Relaxed structures: Pm-3n V3Sn(110) on Fm-3m Cu(110)

1 cell of V3Sn(110) on 4 of Cu(110), with [001] along [1-10]; the film is strained by +2.4% and +2.4% in the plane and −2.5% along its normal. The learned potential PET-MAD placed the film on the substrate, for up to three pairs of terminations. DFT then relaxed up to 6 Å on each side of the interface, with the rest of the substrate held and the rest of the film rigid, and the same atoms of each slab alone.

The interface (40 Cu, 8 Sn and 24 V atoms), relaxed in r2SCAN+rVV10:
72
Lattice="5.0479 0 0 0 7.1388 0 0 0 38.4" pbc="T T F"
Cu 1.266 1.783 6.724
Cu 3.789 1.783 6.724
Cu 1.266 5.352 6.724
Cu 3.789 5.352 6.724
Cu 0.004 3.568 7.859
Cu 2.528 3.568 7.859
Cu 0.004 7.137 7.859
Cu 2.528 7.137 7.859
Cu 1.267 1.785 9.157
Cu 3.791 1.785 9.157
Cu 1.267 5.354 9.157
Cu 3.791 5.354 9.157
Cu 0.001 0 10.392
Cu 2.525 0 10.392
Cu 0.001 3.569 10.392
Cu 2.525 3.569 10.392
Cu 1.262 1.785 11.63
Cu 3.786 1.785 11.63
Cu 1.262 5.354 11.63
Cu 3.786 5.354 11.63
Cu 0 3.587 12.9
Cu 2.524 3.577 12.901
Cu 0 7.122 12.909
Cu 2.524 7.124 12.887
Cu 1.254 1.784 14.121
Cu 3.793 1.784 14.123
Cu 1.264 5.353 14.188
Cu 3.783 5.353 14.188
Cu 2.524 3.627 15.45
Cu 2.524 7.098 15.404
Cu 5.047 3.648 15.453
Cu 0 7.054 15.48
Cu 1.247 1.815 16.478
Cu 3.802 1.814 16.482
Cu 1.292 5.317 16.83
Cu 3.753 5.318 16.829
Cu 2.522 0.445 17.86
Cu 2.525 3.233 18.193
Cu 5.046 7.006 18.17
Cu 0.004 2.377 18.357
V 5.044 4.588 18.996
V 2.521 5.66 19.182
V 1.322 1.184 20.072
V 3.725 1.184 20.07
V 2.522 3.969 20.71
V 5.047 5.78 20.733
Sn 5.047 3.12 21.54
Sn 2.523 6.54 21.738
V 5.047 0.433 22.341
V 2.523 2.155 22.309
V 1.252 4.768 23.356
V 3.793 4.768 23.356
V 5.047 2.148 24.183
V 2.522 0.354 24.262
Sn 2.523 3.015 24.967
Sn 5.046 6.583 24.966
V 0 3.924 25.762
V 2.522 5.674 25.765
V 1.26 1.229 26.665
V 3.784 1.228 26.664
V 2.519 3.937 27.577
V 5.042 5.665 27.575
Sn 5.044 3.007 28.324
Sn 2.519 6.591 28.328
V 5.041 0.414 29.216
V 2.521 2.047 29.222
V 1.26 4.795 29.973
V 3.783 4.797 29.974
V 2.524 0.35 30.892
V 5.042 2.116 30.885
Sn 2.521 3.03 31.768
Sn 5.047 6.568 31.763

The strained slab of Pm-3n V3Sn(110) alone (8 Sn and 24 V atoms), relaxed in r2SCAN+rVV10:
32
Lattice="5.0479 0 0 0 7.1388 0 0 0 25.6" pbc="T T F"
V 5.045 4.352 6.487
V 2.518 6.051 6.484
V 1.422 1.285 7.362
V 3.614 1.286 7.362
V 5.044 5.77 7.831
V 2.519 4.026 7.907
Sn 5.043 3.115 8.917
Sn 2.519 6.544 9.058
V 2.518 2.153 9.646
V 5.043 0.435 9.691
V 1.24 4.792 10.692
V 3.798 4.793 10.692
V 5.043 2.13 11.477
V 2.518 0.366 11.552
Sn 2.52 3.03 12.29
Sn 5.043 6.598 12.288
V 5.045 3.939 13.084
V 2.518 5.689 13.087
V 1.257 1.244 13.987
V 3.781 1.242 13.987
V 2.516 3.952 14.899
V 5.039 5.68 14.897
Sn 5.041 3.022 15.646
Sn 2.515 6.606 15.651
V 5.038 0.429 16.539
V 2.517 2.062 16.544
V 1.256 4.81 17.295
V 3.78 4.811 17.296
V 2.521 0.364 18.214
V 5.039 2.131 18.207
Sn 2.517 3.045 19.09
Sn 5.043 6.583 19.085

The interface (40 Cu, 8 Sn and 24 V atoms), relaxed in r2SCAN+rVV10:
72
Lattice="5.0479 0 0 0 7.1388 0 0 0 40.32" pbc="T T F"
Cu 1.266 1.783 7.371
Cu 3.789 1.783 7.371
Cu 1.266 5.352 7.371
Cu 3.789 5.352 7.371
Cu 0.004 3.568 8.506
Cu 2.528 3.568 8.506
Cu 0.004 7.137 8.506
Cu 2.528 7.137 8.506
Cu 1.267 1.785 9.804
Cu 3.791 1.785 9.804
Cu 1.267 5.354 9.804
Cu 3.791 5.354 9.804
Cu 0.001 0 11.039
Cu 2.525 0 11.039
Cu 0.001 3.569 11.039
Cu 2.525 3.569 11.039
Cu 1.262 1.785 12.277
Cu 3.786 1.785 12.277
Cu 1.262 5.354 12.277
Cu 3.786 5.354 12.277
Cu 2.522 0 13.505
Cu 2.521 3.567 13.541
Cu 5.045 3.573 13.537
Cu 5.046 7.136 13.559
Cu 1.248 1.784 14.821
Cu 3.792 1.78 14.809
Cu 1.247 5.351 14.812
Cu 3.786 5.359 14.827
Cu 2.523 0.009 15.947
Cu 2.511 3.563 16.052
Cu 5.011 3.574 16.063
Cu 0.008 0.009 16.151
Cu 1.197 1.917 17.346
Cu 3.743 1.852 17.313
Cu 1.273 5.243 17.289
Cu 3.738 5.303 17.343
Cu 2.357 0.089 18.262
Cu 5.035 3.493 18.782
Cu 2.508 3.56 18.84
Sn 0.061 6.098 19.397
Cu 3.805 1.504 19.755
V 1.211 1.55 20.215
V 2.59 6.336 20.41
V 3.831 3.948 21.133
V 1.374 4.072 21.181
V 2.647 1.201 22.029
V 0.226 6.685 22
Sn 0.142 2.182 22.799
Sn 2.749 5.749 22.939
V 2.669 3.091 23.621
V 0.214 4.84 23.596
V 1.385 0.398 24.523
V 3.945 0.435 24.576
V 0.113 3.079 25.432
V 2.637 4.824 25.43
Sn 2.636 2.166 26.228
Sn 0.113 5.737 26.229
V 0.112 1.257 27.027
V 2.638 6.646 27.024
V 1.383 3.959 27.843
V 3.894 3.96 27.846
V 2.637 1.221 28.847
V 0.109 6.651 28.873
Sn 0.114 2.223 29.531
Sn 2.632 5.691 29.552
V 2.637 3.13 30.519
V 0.108 4.771 30.638
V 1.377 0.412 31.158
V 3.899 0.408 31.153
V 2.658 4.703 32.04
V 0.116 2.984 32.09
Sn 2.642 2.079 33.068

The strained slab of Pm-3n V3Sn(110) alone (8 Sn and 24 V atoms), relaxed in r2SCAN+rVV10:
32
Lattice="5.0479 0 0 0 7.1388 0 0 0 26.88" pbc="T T F"
Sn 0.482 5.548 6.619
V 0.71 1.125 7.582
V 3.022 6.287 7.553
V 1.522 3.857 8.534
V 3.938 3.978 8.462
V 2.565 1.168 9.05
V 0.124 6.624 9.148
Sn 0.074 2.074 10.063
Sn 2.663 5.748 10.136
V 2.609 3.038 10.814
V 0.157 4.756 10.815
V 1.355 0.34 11.796
V 3.886 0.357 11.834
V 0.081 3.035 12.649
V 2.605 4.78 12.646
Sn 2.604 2.123 13.444
Sn 0.081 5.693 13.446
V 0.08 1.213 14.243
V 2.606 6.602 14.24
V 1.351 3.915 15.059
V 3.862 3.916 15.062
V 2.605 1.177 16.064
V 0.077 6.607 16.089
Sn 0.082 2.179 16.747
Sn 2.6 5.647 16.768
V 2.605 3.086 17.736
V 0.076 4.727 17.855
V 1.345 0.368 18.374
V 3.867 0.364 18.37
V 0.084 2.94 19.306
V 2.626 4.659 19.257
Sn 2.61 2.035 20.284

The interface (40 Cu, 8 Sn and 24 V atoms), relaxed in r2SCAN+rVV10:
72
Lattice="5.0479 0 0 0 7.1388 0 0 0 38.4" pbc="T T F"
Cu 1.266 1.783 6.699
Cu 3.789 1.783 6.699
Cu 1.266 5.352 6.699
Cu 3.789 5.352 6.699
Cu 0.004 3.568 7.834
Cu 2.528 3.568 7.834
Cu 0.004 7.137 7.834
Cu 2.528 7.137 7.834
Cu 1.267 1.785 9.131
Cu 3.791 1.785 9.131
Cu 1.267 5.354 9.131
Cu 3.791 5.354 9.131
Cu 0.001 0 10.366
Cu 2.525 0 10.366
Cu 0.001 3.569 10.366
Cu 2.525 3.569 10.366
Cu 1.262 1.785 11.604
Cu 3.786 1.785 11.604
Cu 1.262 5.354 11.604
Cu 3.786 5.354 11.604
Cu 2.522 0 12.862
Cu 5.046 0 12.862
Cu 2.522 3.569 12.872
Cu 5.046 3.569 12.872
Cu 1.258 1.787 14.142
Cu 3.782 1.784 14.136
Cu 1.258 5.353 14.136
Cu 3.782 5.35 14.142
Cu 5.042 0 15.381
Cu 2.517 3.569 15.394
Cu 5.041 3.568 15.393
Cu 2.518 7.138 15.381
Cu 3.776 1.808 16.62
Cu 1.253 5.329 16.62
Cu 1.254 1.802 16.666
Cu 3.778 5.335 16.666
Cu 5.035 0.001 17.853
Cu 2.51 7.135 17.853
Cu 2.514 3.573 17.964
Cu 5.038 3.564 17.964
Sn 3.768 1.779 19.336
Sn 1.242 5.356 19.336
V 1.245 0.928 20.077
V 3.767 6.207 20.076
V 2.508 3.569 21.054
V 5.031 3.567 21.055
V 3.772 0.82 21.82
V 1.249 6.317 21.82
Sn 1.247 1.762 22.675
Sn 3.772 5.376 22.674
V 3.771 2.697 23.403
V 1.247 4.441 23.405
V 2.509 7.137 24.368
V 5.033 7.137 24.369
V 1.247 2.696 25.242
V 3.772 4.441 25.24
Sn 3.771 1.783 26.037
Sn 1.248 5.354 26.039
V 1.246 0.874 26.836
V 3.772 6.263 26.833
V 2.512 3.568 27.623
V 5.035 3.568 27.622
V 3.769 0.847 28.706
V 1.248 6.289 28.708
Sn 1.246 1.863 29.326
Sn 3.773 5.272 29.33
V 3.768 2.733 30.451
V 1.249 4.4 30.456
V 2.494 7.132 30.912
V 5.047 7.132 30.916
V 1.246 2.79 31.805
V 3.778 4.315 31.804

The strained slab of Pm-3n V3Sn(110) alone (8 Sn and 24 V atoms), relaxed in r2SCAN+rVV10:
32
Lattice="5.0479 0 0 0 7.1388 0 0 0 25.6" pbc="T T F"
Sn 3.334 1.743 6.555
Sn 0.812 5.415 6.555
V 0.792 0.965 7.41
V 3.32 6.194 7.415
V 4.879 3.467 8.274
V 2.356 3.683 8.279
V 3.819 0.815 9.088
V 1.301 6.329 9.088
Sn 1.257 1.785 9.964
Sn 3.785 5.359 9.964
V 3.757 2.696 10.708
V 1.237 4.447 10.71
V 2.494 0.005 11.66
V 5.022 7.13 11.662
V 1.245 2.695 12.531
V 3.77 4.44 12.529
Sn 3.769 1.782 13.326
Sn 1.246 5.353 13.328
V 1.245 0.873 14.125
V 3.771 6.262 14.122
V 2.51 3.567 14.913
V 5.033 3.567 14.911
V 3.767 0.846 15.995
V 1.246 6.287 15.997
Sn 1.244 1.861 16.615
Sn 3.771 5.271 16.619
V 3.767 2.732 17.74
V 1.248 4.399 17.746
V 2.493 7.131 18.201
V 5.045 7.13 18.205
V 1.245 2.789 19.094
V 3.776 4.314 19.094
